Relaxed structures from a DFT study of AlN (P63mc)

They can include metastable forms and reference structures, such as a clean host or a free molecule. Learned potentials proposed many of the starting structures, and made any amorphous part.

A crystal (AlN), relaxed in rev-vdW-DF2:
{"group": "P6_3mc", "cell": {"a": 3.12, "c": 5.006}, "sites": [["Al", "2b", "1/3", "2/3", 0.9994], ["N", "2b", "1/3", "2/3", 0.3806]]}
